Relaxed crystal structures

Cu2CdGeSe4 (Pmn21), relaxed in r2SCAN:
{"group": "Pmn2_1", "cell": {"a": 8.103, "b": 6.891, "c": 6.62}, "sites": [["Cu", "4b", 0.2486, 0.1723, 0], ["Cd", "2a", 0, 0.3447, 0.4962], ["Ge", "2a", 0, 0.6745, 0.995], ["Se", "2a", 0, 0.3388, 0.8985], ["Se", "2a", 0, 0.7048, 0.3575], ["Se", "4b", 0.2336, 0.8462, 0.8627]]}
